Relaxed structures from a DFT study of HNO3 adsorbed on α-cristobalite SiO2(101) with 4.9 single silanols per nm²

They can include metastable forms and reference structures, such as a clean host or a free molecule. Learned potentials proposed many of the starting structures, and made any amorphous part.

A slab (H17NO67Si32), relaxed in r2SCAN+rVV10 with the first 40 atoms held:
117
Lattice="12.8567 0 0 -2.0524 12.6918 0 0 0 25" pbc="T T F"
H 7.08 2.814 5
H 3.353 5.987 5
H -0.375 9.16 5
H 8.755 12.333 5
H 1.73 0.184 5.474
H 10.859 3.357 5.474
H 7.132 6.53 5.474
H 3.405 9.703 5.474
O 5.86 1.102 6.332
O 2.133 4.275 6.332
O 11.262 7.448 6.332
O 7.535 10.621 6.332
Si 6.589 2.542 6.355
Si 2.862 5.715 6.355
Si -0.866 8.888 6.355
Si 8.264 12.061 6.355
Si 2.254 0.294 6.843
O 9.267 0.518 6.773
Si 11.383 3.467 6.843
O 5.539 3.691 6.773
Si 7.656 6.64 6.843
O 1.812 6.864 6.773
Si 3.929 9.813 6.843
O 10.941 10.037 6.773
O 0 2.816 6.898
O 9.129 5.989 6.898
O 5.402 9.162 6.898
O 1.675 12.335 6.898
Si 5.232 0.017 7.345
O 2.383 1.84 7.29
Si 1.505 3.19 7.345
O 11.512 5.013 7.29
Si 10.634 6.363 7.345
O 7.785 8.186 7.29
Si 6.907 9.536 7.345
O 4.058 11.358 7.29
O 7.806 2.577 7.414
O 4.078 5.75 7.414
O 0.351 8.923 7.414
O 9.48 12.096 7.414
Si 9.106 1.716 7.85
O 10.404 2.677 7.864
Si 5.379 4.894 7.854
O 6.681 5.849 7.864
Si 1.647 8.064 7.851
O 2.954 9.014 7.865
Si 10.782 11.239 7.85
O -0.775 12.197 7.861
O 5.253 0.662 8.823
O 1.536 3.841 8.818
O 10.62 7.008 8.825
O 6.932 10.157 8.832
O 8.92 1.116 9.338
O 1.413 7.485 9.341
O 10.613 10.665 9.348
O 5.21 4.336 9.363
O 0.051 2.19 10.21
Si 4.599 0.408 10.273
Si 0.85 3.596 10.252
O 9.186 5.39 10.311
Si 9.978 6.81 10.289
O 5.476 8.524 10.292
Si 6.276 9.934 10.286
O 1.794 11.666 10.25
O 3.566 1.602 10.615
O -0.162 4.808 10.581
O 8.978 8.021 10.649
O 5.26 11.152 10.594
Si 9.406 1.335 10.868
Si 5.654 4.531 10.908
Si 1.925 7.669 10.865
Si -1.751 10.902 10.874
O 3.395 7.025 11.024
O 10.88 0.737 11.122
O -0.288 10.277 11.128
O 9.518 2.914 11.191
O 7.132 3.938 11.188
O -1.622 12.475 11.218
O 5.753 6.088 11.34
O 2.071 9.228 11.254
O 5.767 0.449 11.393
Si 12.424 1.138 11.352
O 2.005 3.597 11.384
Si 8.691 4.278 11.375
O 11.171 6.817 11.377
Si 4.907 7.469 11.378
O 7.428 9.968 11.416
Si 1.264 10.622 11.381
Si -0.394 5.921 11.736
Si 5.031 12.269 11.747
O 8.356 0.573 11.834
Si 3.324 2.735 11.75
O 4.598 3.729 11.83
O 0.9 6.886 11.845
Si 8.783 9.159 11.801
O 10.044 10.164 11.832
O -0.214 1.825 12.813
O 5.068 8.207 12.819
O 1.498 11.284 12.849
O 8.961 4.846 12.897
H 9.891 4.984 13.147
O -0.801 5.178 13.131
H 0.684 1.768 13.17
O 2.955 2.043 13.175
H 2.406 11.254 13.182
O 4.684 11.54 13.161
H -0.405 4.318 13.312
O 8.668 8.526 13.279
H 5.094 10.685 13.329
H 3.425 1.244 13.431
H 7.849 8.087 13.531
H 4.992 7.639 13.603
H 7.869 5.614 13.784
O 7.17 6.235 14.167
O 6.221 4.259 14.432
N 6.07 5.45 14.445
O 5.061 6.081 14.679

A slab (H17NO67Si32), relaxed in r2SCAN+rVV10 with the first 40 atoms held:
117
Lattice="12.8567 0 0 -2.0524 12.6918 0 0 0 25" pbc="T T F"
H 7.08 2.814 5
H 3.353 5.987 5
H -0.375 9.16 5
H 8.755 12.333 5
H 1.73 0.184 5.474
H 10.859 3.357 5.474
H 7.132 6.53 5.474
H 3.405 9.703 5.474
O 5.86 1.102 6.332
O 2.133 4.275 6.332
O 11.262 7.448 6.332
O 7.535 10.621 6.332
Si 6.589 2.542 6.355
Si 2.862 5.715 6.355
Si -0.866 8.888 6.355
Si 8.264 12.061 6.355
Si 2.254 0.294 6.843
O 9.267 0.518 6.773
Si 11.383 3.467 6.843
O 5.539 3.691 6.773
Si 7.656 6.64 6.843
O 1.812 6.864 6.773
Si 3.929 9.813 6.843
O 10.941 10.037 6.773
O 0 2.816 6.898
O 9.129 5.989 6.898
O 5.402 9.162 6.898
O 1.675 12.335 6.898
Si 5.232 0.017 7.345
O 2.383 1.84 7.29
Si 1.505 3.19 7.345
O 11.512 5.013 7.29
Si 10.634 6.363 7.345
O 7.785 8.186 7.29
Si 6.907 9.536 7.345
O 4.058 11.358 7.29
O 7.806 2.577 7.414
O 4.078 5.75 7.414
O 0.351 8.923 7.414
O 9.48 12.096 7.414
Si 9.105 1.721 7.843
Si 1.653 8.066 7.847
Si 10.78 11.235 7.85
O 10.409 2.674 7.866
Si 5.374 4.89 7.85
O 6.679 5.843 7.864
O 2.953 9.023 7.863
O -0.778 12.196 7.864
O 5.273 0.668 8.819
O 1.51 3.82 8.832
O 10.677 6.989 8.831
O 6.906 10.176 8.831
O 8.917 1.134 9.335
O 5.149 4.297 9.334
O 1.475 7.487 9.342
O 10.601 10.636 9.339
O 1.765 11.705 10.226
Si 4.617 0.419 10.266
Si 0.898 3.638 10.31
O 9.193 5.391 10.286
Si 10.028 6.776 10.29
O 5.556 8.516 10.336
Si 6.304 9.949 10.312
O 0.11 2.223 10.371
O 3.599 1.625 10.61
O 9.041 8.011 10.608
O -0.098 4.854 10.655
O 5.285 11.149 10.685
Si 9.427 1.376 10.847
Si 5.7 4.485 10.845
Si 2.012 7.715 10.852
Si -1.734 10.851 10.857
O 7.167 3.828 10.977
O 10.886 0.718 11.076
O 3.465 7.055 11.062
O -0.262 10.235 11.078
O 9.575 2.94 11.21
O 5.847 6.047 11.217
O 2.157 9.286 11.201
O -1.61 12.431 11.182
Si 8.677 4.28 11.341
Si 1.279 10.631 11.34
O 5.774 0.417 11.394
Si 12.426 1.077 11.364
O 2.096 3.657 11.396
O 11.184 6.775 11.42
Si 5.003 7.416 11.397
O 7.508 10.004 11.391
O 8.38 0.647 11.838
Si 3.388 2.752 11.754
O 4.685 3.712 11.846
Si -0.311 5.991 11.797
O 0.952 7 11.838
Si 8.808 9.122 11.764
Si 5.075 12.311 11.795
O 10.09 10.11 11.854
O 8.811 4.942 12.816
O 1.47 11.288 12.821
O 12.524 1.566 12.932
O 5.11 7.973 12.911
O 3.006 2.04 13.169
O 8.466 8.405 13.181
H 2.323 11.139 13.244
H 0.55 1.761 13.273
O -0.517 5.342 13.266
H 5.985 8.186 13.253
O 4.853 11.667 13.264
H 3.406 1.183 13.351
H 8.865 7.547 13.357
H 9.006 4.339 13.542
H 0.26 5.263 13.822
H 11.254 1.02 13.916
H 5.391 12.025 13.98
O 10.502 0.496 14.319
O 9.745 2.561 14.317
N 9.494 1.393 14.53
O 8.458 0.914 14.917

A slab (H17NO67Si32), relaxed in r2SCAN+rVV10 with the first 40 atoms held:
117
Lattice="12.8567 0 0 -2.0524 12.6918 0 0 0 25" pbc="T T F"
H 7.08 2.814 5
H 3.353 5.987 5
H -0.375 9.16 5
H 8.755 12.333 5
H 1.73 0.184 5.474
H 10.859 3.357 5.474
H 7.132 6.53 5.474
H 3.405 9.703 5.474
O 5.86 1.102 6.332
O 2.133 4.275 6.332
O 11.262 7.448 6.332
O 7.535 10.621 6.332
Si 6.589 2.542 6.355
Si 2.862 5.715 6.355
Si -0.866 8.888 6.355
Si 8.264 12.061 6.355
Si 2.254 0.294 6.843
O 9.267 0.518 6.773
Si 11.383 3.467 6.843
O 5.539 3.691 6.773
Si 7.656 6.64 6.843
O 1.812 6.864 6.773
Si 3.929 9.813 6.843
O 10.941 10.037 6.773
O 0 2.816 6.898
O 9.129 5.989 6.898
O 5.402 9.162 6.898
O 1.675 12.335 6.898
Si 5.232 0.017 7.345
O 2.383 1.84 7.29
Si 1.505 3.19 7.345
O 11.512 5.013 7.29
Si 10.634 6.363 7.345
O 7.785 8.186 7.29
Si 6.907 9.536 7.345
O 4.058 11.358 7.29
O 7.806 2.577 7.414
O 4.078 5.75 7.414
O 0.351 8.923 7.414
O 9.48 12.096 7.414
Si 9.108 1.721 7.848
O 10.407 2.678 7.862
Si 5.378 4.889 7.85
O 6.677 5.85 7.864
Si 1.651 8.066 7.856
O 2.954 9.02 7.864
Si 10.776 11.237 7.851
O -0.775 12.189 7.864
O 5.259 0.64 8.832
O 1.53 3.838 8.822
O 10.659 7.017 8.818
O 6.903 10.171 8.829
O 8.94 1.146 9.347
O 5.194 4.288 9.339
O 10.539 10.664 9.342
O 1.478 7.501 9.362
O 0.102 2.169 10.248
O 9.164 5.384 10.219
Si 4.587 0.414 10.279
Si 0.87 3.595 10.269
Si 9.974 6.785 10.254
O 5.451 8.573 10.324
Si 6.25 9.985 10.289
O 1.716 11.71 10.268
O 3.588 1.647 10.586
O -0.155 4.799 10.602
O 8.968 8.003 10.585
O 5.261 11.213 10.62
Si 9.429 1.4 10.87
Si 5.671 4.514 10.87
Si 1.919 7.723 10.907
Si 11.053 10.858 10.865
O -0.341 10.209 11.029
O 10.888 0.772 11.143
O 7.145 3.918 11.133
O 9.556 2.973 11.206
O 5.782 6.095 11.185
O 3.392 7.116 11.19
O -1.659 12.421 11.243
O 2.028 9.286 11.291
O 5.739 0.432 11.414
Si 12.443 1.12 11.38
O 2.033 3.626 11.394
Si 8.688 4.325 11.356
O 11.13 6.781 11.386
Si 4.95 7.456 11.381
O 7.43 10.001 11.394
Si 1.174 10.655 11.378
Si 3.351 2.753 11.746
Si -0.402 5.923 11.744
Si 8.735 9.113 11.743
O 8.359 0.666 11.83
O 4.62 3.756 11.837
O 0.863 6.926 11.838
O 10.018 10.091 11.847
Si 5.052 12.339 11.774
O -0.175 1.784 12.848
O 8.916 4.996 12.823
O 1.299 11.419 12.799
O 5.194 8.004 12.91
O 8.344 8.379 13.145
H 0.732 1.744 13.181
O 3.004 2.016 13.154
H 9.821 4.954 13.163
O -0.764 5.207 13.161
H 6.111 8.144 13.195
O 4.847 11.655 13.227
H 3.392 1.146 13.309
H 8.752 7.528 13.34
H -0.343 4.365 13.362
H 1.584 10.978 13.614
H 3.976 8.678 13.78
H 5.588 11.62 13.835
O 3.108 9.09 14.065
N 3.422 9.996 15.041
O 2.522 10.764 15.3
O 4.52 9.935 15.533
